Relaxed point defects in GeSnSe4 (I-4)

Each is one defect in a periodic cell, named by the atoms that it adds and removes. Nearby atoms may have rearranged, and its site needn't be the most stable one. Unless it was free, the lattice is the bulk crystal's, which may come from another functional.

One Se vacancy (Ge8Se31Sn8, charge +2), loosely relaxed in r2SCAN+rVV10:
47
Lattice="-11.6883 0 0 0 -11.6883 0 -5.8441 -5.8441 10.1289" pbc="T T T"
Ge -5.815 -5.857 0.043
Ge -11.705 -5.953 0.157
Se -1.559 -1.365 1.015
Se -4.264 -10.325 1.17
Se -7.326 -7.229 1.243
Se -4.304 -4.495 1.237
Se -7.303 -1.21 1.187
Se -10.155 -4.558 1.27
Se -1.598 -7.183 1.446
Sn -11.692 -2.897 2.42
Sn -5.838 -8.843 2.526
Sn -5.787 -2.826 2.467
Sn -12.145 -7.953 3.588
Se -10.178 -12.966 3.682
Se -9.718 -7.324 3.695
Se -13.342 -4.347 3.722
Se -7.431 -4.316 3.73
Se -4.192 -12.971 3.758
Se -7.349 -10.41 3.877
Se -13.174 -10.283 3.937
Se -4.292 -7.398 3.955
Ge -8.816 -14.492 4.902
Ge -2.911 -14.506 5.006
Ge -8.614 -8.889 5.148
Ge -3.118 -9.059 5.15
Se -10.413 -4.141 6.051
Se -13.153 -7.591 6.207
Se -4.439 -4.225 6.163
Se -7.302 -13.331 6.291
Se -13.125 -13.23 6.332
Se -10.215 -10.098 6.363
Se -7.219 -7.359 6.417
Se -4.583 -10.204 6.539
Sn -8.947 -5.704 7.369
Sn -14.51 -5.669 7.467
Sn -8.753 -11.741 7.66
Sn -14.697 -11.828 7.772
Se -7.053 -16.138 8.608
Se -12.891 -15.903 8.762
Se -10.364 -7.303 8.755
Se -13.06 -10.25 8.937
Se -10.318 -13.242 8.968
Se -7.128 -10.287 8.972
Se -16.244 -13.378 9.104
Se -15.732 -7.224 9.174
Ge -6.23 -6.529 9.267
Ge -11.63 -17.467 10.039

One Se vacancy (Ge8Se31Sn8, charge -2), loosely relaxed in r2SCAN+rVV10:
47
Lattice="-11.6883 0 0 0 -11.6883 0 -5.8441 -5.8441 10.1289" pbc="T T T"
Ge -0.07 -5.83 0.047
Ge -11.25 -11.595 0.184
Se -1.404 -1.335 1.112
Se -4.391 -10.367 1.238
Se -7.371 -7.178 1.212
Se -10.182 -4.476 1.205
Se -7.385 -1.362 1.245
Se -4.36 -4.522 1.256
Se -1.478 -7.078 1.388
Sn -11.34 -8.897 2.199
Sn -11.745 -2.919 2.489
Sn -5.899 -8.783 2.553
Sn -5.854 -2.919 2.567
Se -13.214 -10.234 3.653
Se -4.225 -13.086 3.804
Se -7.619 -10.218 3.764
Se -7.456 -4.442 3.849
Se -10.158 -13.118 3.858
Se -4.305 -7.306 3.866
Se -10.213 -7.14 3.932
Se -13.274 -4.455 3.854
Ge -14.523 -8.85 4.959
Ge -8.797 -14.608 5.084
Ge -8.856 -8.62 5.057
Ge -14.596 -2.925 5.062
Se -4.409 -10.155 6.211
Se -13.062 -7.432 6.181
Se -13.1 -13.289 6.342
Se -7.275 -13.265 6.293
Se -10.301 -10.104 6.263
Se -4.411 -4.253 6.295
Se -7.261 -7.491 6.399
Se -10.252 -4.273 6.363
Sn -14.65 -5.988 7.539
Sn -14.649 -11.708 7.603
Sn -8.776 -11.648 7.588
Sn -8.658 -5.79 7.708
Se -16.295 -7.471 8.664
Se -7.154 -10.147 8.844
Se -13.199 -16.076 8.95
Se -16.253 -13.199 8.917
Se -10.335 -13.195 8.909
Se -13.054 -10.177 8.895
Se -10.395 -7.314 8.876
Se -7.101 -16.045 9.038
Ge -11.7 -11.685 10.114
Ge -11.751 -5.84 10.12

One Se vacancy (Ge8Se31Sn8, charge +1, atomic moments summing to 0.6 μB), relaxed in r2SCAN+rVV10:
47
Lattice="-11.6883 0 0 0 -11.6883 0 -5.8441 -5.8441 10.1289" pbc="T T T"
Ge -5.801 -5.805 0.025
Ge -11.752 -5.848 0.143
Se -4.208 -10.329 1.129
Se -7.3 -7.217 1.194
Se -7.225 -1.246 1.194
Se -10.22 -4.483 1.301
Se -4.281 -4.498 1.272
Se -1.445 -1.164 1.299
Se -1.671 -7.095 1.385
Sn -5.822 -8.866 2.451
Sn -11.743 -2.859 2.547
Sn -5.752 -2.836 2.522
Sn -12.23 -7.923 3.507
Se -9.81 -7.338 3.505
Se -7.404 -10.41 3.74
Se -10.132 -12.994 3.773
Se -13.233 -10.257 3.837
Se -7.405 -4.33 3.765
Se -4.217 -12.996 3.876
Se -4.321 -7.4 3.912
Se -13.325 -4.365 3.871
Ge -8.771 -14.51 4.968
Ge -8.678 -8.862 4.977
Ge -14.621 -14.53 5.116
Ge -3.126 -9.036 5.121
Se -13.161 -7.565 6.139
Se -10.346 -4.17 6.121
Se -7.249 -7.383 6.153
Se -7.256 -13.299 6.322
Se -10.237 -10.08 6.251
Se -4.453 -4.229 6.297
Se -13.13 -13.214 6.394
Se -4.581 -10.196 6.504
Sn -8.841 -5.762 7.372
Sn -8.748 -11.673 7.591
Sn -14.54 -5.733 7.568
Sn -14.693 -11.771 7.794
Se -7.01 -16.333 8.728
Se -10.309 -7.366 8.734
Se -12.84 -15.961 8.762
Se -10.327 -13.167 8.901
Se -7.178 -10.182 8.947
Se -13.081 -10.177 8.981
Se -16.294 -13.286 9.106
Se -15.651 -7.306 9.214
Ge -6.34 -6.923 9.222
Ge -11.557 -5.833 10.018

One Se vacancy (Ge8Se31Sn8, charge -1, atomic moments summing to 0.7 μB), relaxed in r2SCAN+rVV10:
47
Lattice="-11.6883 0 0 0 -11.6883 0 -5.8441 -5.8441 10.1289" pbc="T T T"
Ge -5.889 -11.682 0.005
Ge -5.837 -5.863 0.014
Ge -0.036 -5.864 0.043
Ge -11.526 -11.463 0.157
Se -1.474 -1.295 1.139
Se -4.365 -10.373 1.246
Se -7.361 -7.186 1.245
Se -10.182 -4.495 1.221
Se -7.386 -1.358 1.228
Se -1.44 -7.22 1.318
Se -4.34 -4.514 1.256
Sn -11.444 -9.068 2.224
Sn -11.722 -2.886 2.467
Sn -5.864 -8.786 2.56
Sn -5.853 -2.911 2.551
Se -13.259 -10.288 3.746
Se -10.139 -13.085 3.816
Se -4.262 -13.069 3.834
Se -7.508 -10.294 3.797
Se -10.154 -7.319 3.77
Se -13.274 -4.401 3.817
Se -7.455 -4.429 3.833
Se -4.279 -7.271 3.854
Ge -14.522 -8.778 4.997
Ge -8.817 -8.743 5.036
Ge -2.919 -14.588 5.056
Ge -8.811 -2.916 5.051
Se -13.045 -7.397 6.233
Se -13.097 -13.277 6.326
Se -7.295 -13.286 6.291
Se -10.304 -10.118 6.288
Se -4.376 -10.04 6.312
Se -7.278 -7.477 6.321
Se -10.297 -4.314 6.257
Se -4.416 -4.248 6.283
Sn -14.619 -11.69 7.609
Sn -8.782 -11.676 7.608
Sn -14.604 -5.887 7.57
Sn -8.736 -5.831 7.621
Se -7.2 -15.98 8.899
Se -16.218 -13.204 8.91
Se -10.333 -13.22 8.925
Se -13.011 -10.194 8.914
Se -7.167 -10.182 8.892
Se -16.219 -7.293 8.891
Se -10.387 -7.333 8.894
Se -13.125 -16.019 8.963

One Ge vacancy (Ge7Se32Sn8, charge -4), relaxed in r2SCAN+rVV10:
47
Lattice="-11.6883 0 0 0 -11.6883 0 -5.8441 -5.8441 10.1289" pbc="T T T"
Ge -0.029 -5.852 0.039
Se -10.381 -10.451 1.029
Se -1.693 -1.518 1.076
Se -7.355 -7.202 1.186
Se -4.309 -4.456 1.18
Se -7.325 -1.308 1.214
Se -4.306 -10.393 1.259
Se -1.49 -7.134 1.346
Se -10.254 -4.527 1.321
Sn -11.512 -8.835 2.407
Sn -11.916 -2.84 2.419
Sn -5.853 -8.799 2.518
Sn -5.796 -2.866 2.534
Se -10.087 -13.098 3.62
Se -13.255 -10.238 3.733
Se -7.483 -10.249 3.835
Se -4.282 -7.26 3.81
Se -7.394 -4.412 3.788
Se -10.144 -7.21 3.923
Se -4.269 -13.137 3.995
Se -13.191 -4.464 4.01
Ge -8.842 -2.903 4.948
Ge -14.548 -8.762 5.007
Ge -8.762 -8.689 5.109
Ge -14.607 -3.008 5.177
Se -7.295 -13.296 6.215
Se -4.431 -10.1 6.2
Se -13.088 -7.377 6.199
Se -10.281 -4.288 6.164
Se -10.276 -10.124 6.281
Se -13.12 -13.237 6.362
Se -7.273 -7.455 6.416
Se -4.424 -4.258 6.479
Sn -14.676 -11.652 7.618
Sn -8.745 -11.704 7.565
Sn -8.608 -5.589 7.706
Sn -14.69 -6.024 7.751
Se -12.978 -16.054 8.801
Se -10.331 -7.266 8.752
Se -16.243 -13.216 8.891
Se -10.318 -13.19 8.932
Se -7.156 -10.188 8.855
Se -13.092 -10.13 8.948
Se -6.988 -16.174 9.095
Se -16.054 -7.416 9.139
Ge -11.696 -11.657 10.116
Ge -11.654 -5.839 10.06

One Ge vacancy (Ge7Se32Sn8, charge -3, atomic moments summing to 0.7 μB), loosely relaxed in r2SCAN+rVV10:
47
Lattice="-11.6883 0 0 0 -11.6883 0 -5.8441 -5.8441 10.1289" pbc="T T T"
Ge -11.631 -5.889 0.024
Se -1.979 -0.785 1.054
Se -10.428 -10.512 1.189
Se -4.336 -10.394 1.235
Se -1.499 -7.254 1.171
Se -7.391 -7.128 1.17
Se -4.331 -4.507 1.239
Se -7.333 -1.334 1.285
Se -10.131 -4.729 1.352
Sn -11.645 -2.563 1.983
Sn -5.902 -8.777 2.445
Sn -11.626 -8.764 2.534
Sn -5.828 -2.913 2.581
Se -13.163 -4.217 3.581
Se -10.026 -13.018 3.733
Se -7.544 -10.248 3.725
Se -13.289 -10.219 3.837
Se -4.333 -7.255 3.768
Se -4.251 -13.127 3.923
Se -10.114 -7.209 3.898
Se -7.422 -4.406 3.89
Ge -8.903 -14.589 5.035
Ge -2.945 -8.703 5.035
Ge -14.506 -2.993 5.027
Ge -8.736 -8.702 5.105
Se -4.464 -10.125 6.186
Se -13.103 -7.332 6.156
Se -10.334 -4.337 6.171
Se -13.065 -13.277 6.313
Se -10.241 -10.127 6.291
Se -4.33 -4.33 6.304
Se -7.3 -13.446 6.434
Se -7.299 -7.423 6.406
Sn -14.632 -11.676 7.535
Sn -8.707 -11.678 7.608
Sn -14.676 -6.023 7.747
Sn -8.669 -5.611 7.825
Se -10.536 -7.319 8.637
Se -16.23 -13.229 8.786
Se -13.087 -16.053 8.948
Se -10.356 -13.143 8.906
Se -7.113 -10.174 8.929
Se -13.079 -10.123 8.86
Se -15.932 -7.608 9.089
Se -6.648 -16.755 9.912
Ge -11.72 -11.618 10.092
Ge -11.694 -5.895 10.073

One Sn vacancy (Ge8Se32Sn7, charge -4), relaxed in r2SCAN+rVV10:
47
Lattice="-11.6883 0 0 0 -11.6883 0 -5.8441 -5.8441 10.1289" pbc="T T T"
Ge -5.881 -11.624 0.03
Ge -5.769 -5.894 0.023
Ge -11.532 -11.6 0.118
Ge -0.204 -5.971 0.1
Se -10.234 -4.496 1.099
Se -1.493 -1.4 1.086
Se -4.315 -10.356 1.28
Se -7.318 -7.19 1.255
Se -4.259 -4.572 1.298
Se -7.386 -1.292 1.269
Se -10.245 -10.374 1.445
Se -1.495 -7.237 1.379
Sn -11.687 -2.926 2.438
Sn -5.827 -2.924 2.504
Sn -5.821 -8.763 2.623
Se -13.336 -10.217 3.645
Se -10.073 -7.279 3.605
Se -10.094 -13.103 3.766
Se -4.207 -13.071 3.772
Se -7.454 -4.459 3.768
Se -13.238 -4.411 3.846
Se -7.371 -10.238 3.962
Se -4.32 -7.272 4.003
Ge -8.866 -8.586 4.929
Ge -14.537 -8.921 4.986
Ge -8.801 -2.957 5.019
Ge -14.559 -14.554 5.053
Se -10.312 -10.122 6.121
Se -13.08 -7.426 6.221
Se -7.293 -13.322 6.27
Se -13.084 -13.227 6.342
Se -10.27 -4.279 6.306
Se -4.389 -4.205 6.273
Se -7.293 -7.534 6.439
Se -4.419 -10.019 6.464
Sn -8.794 -11.618 7.5
Sn -14.596 -5.89 7.547
Sn -8.701 -5.82 7.64
Sn -14.666 -11.699 7.67
Se -10.313 -13.2 8.834
Se -7.113 -10.219 8.761
Se -16.285 -7.317 8.758
Se -13.06 -16.005 8.87
Se -12.958 -10.228 8.927
Se -10.405 -7.286 8.905
Se -7.206 -16.008 9.029
Se -16.166 -13.223 9.023

One Sn vacancy (Ge8Se32Sn7, charge -3, atomic moments summing to 0.6 μB), loosely relaxed in r2SCAN+rVV10:
47
Lattice="-11.6883 0 0 0 -11.6883 0 -5.8441 -5.8441 10.1289" pbc="T T T"
Ge -5.831 -11.635 0.015
Ge -5.563 -6.022 0.016
Ge -0.252 -5.848 0.017
Ge -11.783 -11.509 0.198
Se -1.613 -1.452 1.096
Se -4.255 -10.345 1.231
Se -10.321 -4.541 1.198
Se -7.181 -7.219 1.271
Se -1.869 -6.906 1.261
Se -3.876 -4.922 1.334
Se -7.28 -1.299 1.274
Se -10.923 -10.011 1.727
Sn -5.678 -3.101 2.276
Sn -11.741 -2.883 2.491
Sn -5.754 -8.836 2.639
Se -10.138 -7.357 3.614
Se -7.473 -4.453 3.604
Se -13.209 -10.313 3.702
Se -10.125 -13.054 3.762
Se -4.334 -13.133 3.805
Se -7.352 -10.278 3.95
Se -13.262 -4.371 3.918
Se -4.221 -7.341 4.008
Ge -8.83 -8.625 4.899
Ge -8.738 -2.942 4.886
Ge -14.388 -8.867 5.045
Ge -2.977 -14.546 5.092
Se -10.272 -10.109 6.131
Se -7.241 -13.297 6.15
Se -10.247 -4.259 6.159
Se -7.248 -7.469 6.322
Se -13.016 -7.365 6.318
Se -4.448 -4.276 6.297
Se -13.165 -13.294 6.432
Se -4.271 -9.994 6.482
Sn -8.767 -11.684 7.423
Sn -8.731 -5.814 7.519
Sn -14.611 -5.853 7.627
Sn -14.613 -11.697 7.822
Se -10.337 -13.321 8.628
Se -7.064 -10.185 8.589
Se -10.373 -7.289 8.844
Se -13.05 -15.972 8.931
Se -7.305 -15.965 8.946
Se -16.248 -7.187 9.047
Se -16.22 -13.212 9.118
Se -12.842 -10.281 9.083

One interstitial Se atom (Ge8Se33Sn8, charge -2), loosely relaxed in r2SCAN+rVV10:
49
Lattice="-11.6883 0 0 0 -11.6883 0 -5.8441 -5.8441 10.1289" pbc="T T T"
Ge -11.687 -11.587 0.034
Ge -11.528 -5.694 0.039
Se -1.349 -7.279 1.026
Se -10.039 -10.231 1.096
Se -4.612 -4.692 1.05
Se -7.304 -1.333 1.069
Se -7.536 -7.361 1.209
Se -4.343 -10.359 1.306
Se -10.017 -4.491 1.312
Se -1.293 -1.169 1.408
Se -1.999 -4.062 2.054
Sn -5.874 -2.95 2.424
Sn -11.601 -8.779 2.469
Sn -5.901 -8.756 2.648
Sn -11.481 -2.895 2.997
Se -4.172 -7.081 3.657
Se -4.213 -13.278 3.801
Se -9.611 -12.667 3.766
Se -7.597 -10.408 3.77
Se -13.294 -10.208 3.759
Se -10.136 -7.267 3.902
Se -7.41 -4.316 3.889
Se -13.607 -4.985 4.193
Ge -2.931 -8.636 4.951
Ge -8.665 -14.335 5.062
Ge -8.798 -8.841 5.077
Ge -3.086 -3.156 5.179
Se -4.496 -10.045 6.029
Se -10.26 -4.172 6.048
Se -13.148 -13.371 6.1
Se -7.263 -7.432 6.202
Se -13.133 -7.494 6.42
Se -10.287 -10.043 6.464
Se -7.191 -13.278 6.574
Se -4.595 -4.236 6.624
Sn -14.69 -11.696 7.311
Sn -8.741 -5.722 7.467
Sn -14.658 -5.893 7.698
Sn -8.776 -11.657 7.754
Se -13.136 -10.231 8.656
Se -13 -16.011 8.841
Se -16.196 -13.097 8.776
Se -10.3 -7.283 8.78
Se -7.178 -15.95 8.854
Se -10.453 -13.243 8.87
Se -7.131 -10.084 8.918
Se -16.233 -7.365 8.989
Ge -12.028 -11.829 10.001
Ge -11.599 -17.477 10.07

One interstitial Se atom (Ge8Se33Sn8, charge -1, atomic moments summing to 0.6 μB), relaxed in r2SCAN+rVV10:
49
Lattice="-11.6883 0 0 0 -11.6883 0 -5.8441 -5.8441 10.1289" pbc="T T T"
Ge -11.551 -5.731 0.015
Se -10.059 -10.212 1.107
Se -1.401 -7.217 1.097
Se -4.543 -4.649 1.072
Se -7.336 -1.34 1.107
Se -7.507 -7.336 1.169
Se -9.964 -4.468 1.164
Se -4.323 -10.4 1.285
Se -1.317 -1.123 1.338
Se -1.971 -3.978 2.185
Sn -5.879 -2.954 2.445
Sn -11.627 -8.756 2.483
Sn -5.885 -8.786 2.534
Sn -11.393 -2.796 2.662
Se -4.251 -7.18 3.697
Se -4.25 -13.267 3.843
Se -9.703 -12.77 3.807
Se -7.524 -10.309 3.797
Se -13.282 -10.223 3.778
Se -10.13 -7.241 3.884
Se -7.416 -4.376 3.867
Se -13.643 -4.96 4.281
Ge -2.956 -8.704 4.984
Ge -8.657 -14.427 5.073
Ge -8.775 -8.769 5.084
Ge -3.137 -3.139 5.238
Se -4.512 -10.091 6.093
Se -10.262 -4.167 6.128
Se -13.176 -13.387 6.172
Se -7.234 -7.399 6.248
Se -10.277 -10.048 6.389
Se -13.151 -7.525 6.41
Se -7.163 -13.246 6.472
Se -4.638 -4.244 6.669
Sn -14.678 -11.698 7.382
Sn -8.763 -5.755 7.492
Sn -8.757 -11.656 7.679
Sn -14.656 -5.889 7.675
Se -13.059 -10.243 8.676
Se -12.983 -16.044 8.844
Se -16.19 -13.141 8.815
Se -10.306 -7.326 8.793
Se -7.268 -15.904 8.864
Se -10.384 -13.24 8.863
Se -7.135 -10.116 8.906
Se -16.261 -7.322 8.973
Ge -11.924 -11.826 10.003
Ge -5.851 -17.36 10.105
Ge -11.62 -5.844 10.076

One interstitial Ge atom (Ge9Se32Sn8, charge +4), loosely relaxed in r2SCAN+rVV10:
49
Lattice="-11.6883 0 0 0 -11.6883 0 -5.8441 -5.8441 10.1289" pbc="T T T"
Se -1.575 -7.285 1.114
Se -4.278 -4.403 1.114
Se -10.181 -10.311 1.208
Se -7.353 -1.388 1.181
Se -1.553 -1.299 1.233
Se -4.306 -10.383 1.251
Se -7.344 -7.07 1.253
Se -10.189 -4.62 1.279
Sn -5.924 -8.826 2.408
Sn -11.606 -2.836 2.398
Ge -2.917 -5.843 2.529
Sn -11.615 -8.855 2.679
Sn -5.929 -2.847 2.665
Se -4.147 -13.119 3.787
Se -13.375 -10.29 3.81
Se -10.084 -7.213 3.832
Se -7.476 -4.477 3.819
Se -10.153 -13.083 3.867
Se -7.379 -10.269 3.867
Se -4.341 -7.192 3.957
Se -13.155 -4.512 3.953
Ge -8.757 -8.75 5.069
Ge -8.778 -2.922 5.059
Ge -3.052 -14.644 5.188
Ge -14.471 -8.762 5.205
Se -7.224 -13.278 6.24
Se -10.301 -10.101 6.236
Se -13.127 -13.363 6.325
Se -4.42 -10.047 6.305
Se -7.247 -7.442 6.321
Se -4.513 -4.35 6.34
Se -10.292 -4.244 6.293
Se -13.016 -7.374 6.384
Sn -8.768 -11.693 7.495
Sn -14.614 -11.694 7.597
Sn -8.764 -5.828 7.604
Sn -14.618 -5.855 7.714
Se -10.283 -13.291 8.835
Se -7.258 -10.098 8.845
Se -7.157 -15.983 8.88
Se -16.254 -13.191 8.888
Se -12.954 -10.189 8.858
Se -10.353 -7.359 8.897
Se -13.037 -15.98 8.954
Se -16.216 -7.4 8.954
Ge -11.672 -11.813 9.979
Ge -5.857 -11.562 9.993
Ge -5.859 -17.52 10.112
Ge -11.685 -5.839 10.115

One interstitial Ge atom (Ge9Se32Sn8, charge +2), relaxed in r2SCAN+rVV10:
49
Lattice="-11.6883 0 0 0 -11.6883 0 -5.8441 -5.8441 10.1289" pbc="T T T"
Ge -11.625 -5.759 0.045
Ge -5.903 -0.073 0.059
Ge -2.916 -2.937 0.747
Se -7.569 -7.395 1.115
Se -9.962 -10.154 1.154
Se -1.44 -7.113 1.235
Se -10.027 -4.434 1.174
Se -7.502 -1.407 1.167
Se -4.403 -10.414 1.259
Se -4.733 -4.814 1.4
Se -1.123 -1.027 1.39
Sn -5.945 -8.8 2.528
Sn -11.599 -8.722 2.52
Sn -11.448 -2.884 2.594
Sn -6.082 -2.947 2.606
Se -4.222 -13.146 3.545
Se -13.279 -4.391 3.561
Se -13.26 -10.257 3.717
Se -4.313 -7.252 3.75
Se -7.469 -10.323 3.893
Se -10.065 -7.208 3.881
Se -9.996 -13.078 4.005
Se -7.474 -4.487 4.024
Ge -2.928 -8.755 4.941
Ge -2.894 -2.915 4.908
Ge -8.778 -8.769 5.093
Ge -8.762 -14.638 5.266
Se -4.454 -10.111 6.136
Se -13.077 -7.422 6.144
Se -13.094 -13.281 6.17
Se -4.389 -4.206 6.185
Se -10.344 -10.054 6.328
Se -7.215 -7.502 6.354
Se -7.258 -13.241 6.453
Se -10.279 -4.319 6.465
Sn -14.658 -11.698 7.429
Sn -14.553 -5.833 7.436
Sn -8.888 -11.664 7.646
Sn -8.647 -5.873 7.669
Se -12.918 -16.113 8.802
Se -16.301 -13.108 8.792
Se -13.062 -10.228 8.762
Se -16.162 -7.302 8.758
Se -7.135 -15.943 8.927
Se -10.367 -13.267 8.951
Se -7.247 -10.061 8.964
Se -10.286 -7.47 8.992
Ge -17.261 -17.341 10.013
Ge -11.956 -11.874 10.008

One interstitial Ge atom (Ge9Se32Sn8, charge +3, atomic moments summing to 0.7 μB), relaxed in r2SCAN+rVV10:
49
Lattice="-11.6883 0 0 0 -11.6883 0 -5.8441 -5.8441 10.1289" pbc="T T T"
Se -1.5 -7.36 1.031
Se -4.319 -4.353 1.068
Se -10.17 -10.37 1.234
Se -7.357 -1.347 1.175
Se -1.535 -1.322 1.23
Se -4.319 -10.365 1.251
Se -7.353 -7.089 1.256
Se -10.186 -4.593 1.284
Sn -5.956 -8.852 2.448
Sn -11.585 -2.811 2.455
Sn -11.635 -8.853 2.627
Ge -2.907 -5.87 2.591
Sn -5.903 -2.845 2.604
Se -10.05 -13.051 3.844
Se -4.159 -13.105 3.785
Se -13.403 -10.277 3.784
Se -7.48 -10.304 3.842
Se -10.122 -7.226 3.837
Se -7.433 -4.456 3.816
Se -4.506 -7.3 4.049
Se -13.042 -4.382 4.039
Ge -8.728 -14.594 5.066
Ge -8.799 -8.765 5.074
Ge -2.986 -14.6 5.163
Ge -14.577 -8.794 5.178
Se -13.093 -13.313 6.327
Se -7.197 -13.268 6.287
Se -10.321 -10.103 6.282
Se -4.458 -10.119 6.327
Se -7.264 -7.465 6.306
Se -13.079 -7.398 6.312
Se -4.478 -4.324 6.276
Se -10.25 -4.227 6.288
Sn -8.764 -11.691 7.525
Sn -14.6 -11.696 7.611
Sn -8.752 -5.832 7.59
Sn -14.621 -5.846 7.663
Se -13.042 -15.981 8.915
Se -7.147 -16.009 8.876
Se -10.302 -13.26 8.869
Se -16.205 -13.205 8.906
Se -12.986 -10.171 8.882
Se -7.236 -10.127 8.884
Se -16.209 -7.394 8.913
Se -10.364 -7.339 8.87
Ge -11.686 -11.768 10.02
Ge -5.831 -11.605 10.024
Ge -11.685 -17.51 10.099
Ge -5.848 -5.85 10.11

One interstitial Ge atom (Ge9Se32Sn8, charge +1, atomic moments summing to 0.7 μB), loosely relaxed in r2SCAN+rVV10:
49
Lattice="-11.6883 0 0 0 -11.6883 0 -5.8441 -5.8441 10.1289" pbc="T T T"
Ge -11.665 -5.766 0.032
Ge -5.95 -0.234 0.099
Ge -3.06 -2.927 0.75
Se -7.539 -7.401 1.084
Se -10.058 -4.411 1.107
Se -4.402 -10.487 1.18
Se -9.902 -10.181 1.234
Se -1.173 -0.979 1.226
Se -1.454 -7.104 1.275
Se -7.598 -1.344 1.374
Se -4.73 -4.841 1.511
Sn -5.919 -8.85 2.469
Sn -11.577 -8.72 2.51
Sn -11.499 -2.812 2.475
Sn -6.115 -2.943 2.674
Se -4.176 -13.163 3.515
Se -13.21 -4.367 3.567
Se -13.235 -10.28 3.695
Se -4.287 -7.319 3.711
Se -7.445 -10.289 3.901
Se -10.07 -7.2 3.885
Se -10.025 -13.085 3.956
Se -7.461 -4.509 4.095
Ge -2.92 -8.812 4.933
Ge -14.51 -2.902 4.9
Ge -8.719 -8.695 5.123
Ge -8.862 -14.686 5.263
Se -13.066 -7.429 6.083
Se -4.343 -4.191 6.14
Se -13.058 -13.259 6.201
Se -4.44 -10.132 6.166
Se -10.323 -10.04 6.266
Se -7.311 -13.251 6.373
Se -7.239 -7.408 6.39
Se -10.335 -4.31 6.49
Sn -14.542 -5.851 7.403
Sn -14.633 -11.703 7.487
Sn -8.878 -11.644 7.602
Sn -8.689 -5.819 7.915
Se -6.855 -15.763 8.745
Se -12.903 -16.214 8.841
Se -16.333 -13.119 8.78
Se -13.032 -10.19 8.788
Se -16.118 -7.272 8.785
Se -10.347 -13.23 8.945
Se -7.29 -10.061 8.956
Se -10.523 -7.75 9.068
Ge -17.217 -17.232 9.966
Ge -11.916 -11.838 10.029

One interstitial Sn atom (Ge8Se32Sn9, charge +4), loosely relaxed in r2SCAN+rVV10:
49
Lattice="-11.6883 0 0 0 -11.6883 0 -5.8441 -5.8441 10.1289" pbc="T T T"
Se -1.521 -7.419 1.02
Se -4.416 -4.306 1.016
Se -10.197 -10.373 1.185
Se -4.373 -10.386 1.24
Se -7.427 -1.355 1.166
Se -1.569 -1.334 1.219
Se -7.41 -7.075 1.256
Se -10.205 -4.658 1.281
Sn -6.018 -8.861 2.405
Sn -11.593 -2.837 2.392
Sn -2.956 -5.856 2.512
Sn -5.992 -2.809 2.648
Sn -11.638 -8.927 2.661
Se -4.167 -13.113 3.751
Se -13.451 -10.324 3.765
Se -10.158 -7.255 3.839
Se -7.492 -4.47 3.821
Se -10.139 -13.076 3.853
Se -7.48 -10.309 3.857
Se -4.495 -7.292 4.027
Se -13.077 -4.445 4.03
Ge -8.826 -8.781 5.082
Ge -8.799 -2.925 5.069
Ge -3.057 -14.618 5.167
Ge -14.552 -8.816 5.184
Se -13.145 -13.328 6.304
Se -7.256 -13.298 6.285
Se -10.356 -10.131 6.268
Se -4.496 -10.097 6.29
Se -7.308 -7.486 6.335
Se -13.083 -7.404 6.324
Se -4.532 -4.353 6.273
Se -10.327 -4.241 6.29
Sn -8.81 -11.712 7.524
Sn -14.665 -11.706 7.577
Sn -8.814 -5.846 7.59
Sn -14.662 -5.868 7.666
Se -7.185 -16.016 8.849
Se -13.048 -10.18 8.846
Se -13.086 -15.986 8.9
Se -10.335 -13.289 8.887
Se -16.253 -13.235 8.871
Se -7.289 -10.138 8.891
Se -16.256 -7.423 8.897
Se -10.425 -7.362 8.865
Ge -11.765 -11.798 9.965
Ge -5.855 -11.616 9.984
Ge -5.89 -5.866 10.08
Ge -11.745 -5.838 10.088

One interstitial Sn atom (Ge8Se32Sn9, charge +2), relaxed in r2SCAN+rVV10:
49
Lattice="-11.6883 0 0 0 -11.6883 0 -5.8441 -5.8441 10.1289" pbc="T T T"
Ge -11.497 -5.83 -0.001
Ge -5.921 -0.04 0.037
Sn -2.851 -2.994 0.819
Se -9.914 -10.127 1.148
Se -7.523 -7.473 1.117
Se -1.355 -7.107 1.221
Se -9.927 -4.473 1.159
Se -7.514 -1.391 1.157
Se -4.387 -10.44 1.261
Se -0.977 -0.974 1.507
Se -4.814 -4.9 1.558
Sn -11.561 -8.736 2.533
Sn -5.894 -8.825 2.567
Sn -11.323 -2.914 2.6
Sn -6.125 -2.927 2.628
Se -4.181 -13.172 3.522
Se -13.202 -4.399 3.561
Se -13.23 -10.269 3.715
Se -4.268 -7.274 3.787
Se -7.413 -10.346 3.937
Se -10.024 -7.241 3.912
Se -9.921 -13.087 4.039
Se -7.461 -4.503 4.058
Ge -2.845 -2.934 4.903
Ge -2.874 -8.776 4.963
Ge -8.734 -8.795 5.126
Ge -8.73 -14.661 5.315
Se -13.026 -13.287 6.129
Se -4.351 -4.233 6.149
Se -4.388 -10.132 6.167
Se -13.029 -7.435 6.169
Se -10.278 -10.089 6.381
Se -7.198 -7.488 6.38
Se -7.194 -13.301 6.482
Se -10.275 -4.302 6.504
Sn -14.573 -11.728 7.427
Sn -14.525 -5.844 7.436
Sn -8.784 -11.695 7.667
Sn -8.664 -5.88 7.693
Se -12.972 -16.066 8.819
Se -16.129 -13.203 8.808
Se -12.977 -10.274 8.785
Se -7.03 -10.146 8.84
Se -16.144 -7.303 8.761
Se -10.382 -7.426 8.919
Se -7.135 -15.965 8.966
Se -10.244 -13.275 9.031
Ge -17.216 -17.331 10.025
Ge -11.902 -11.928 10.041
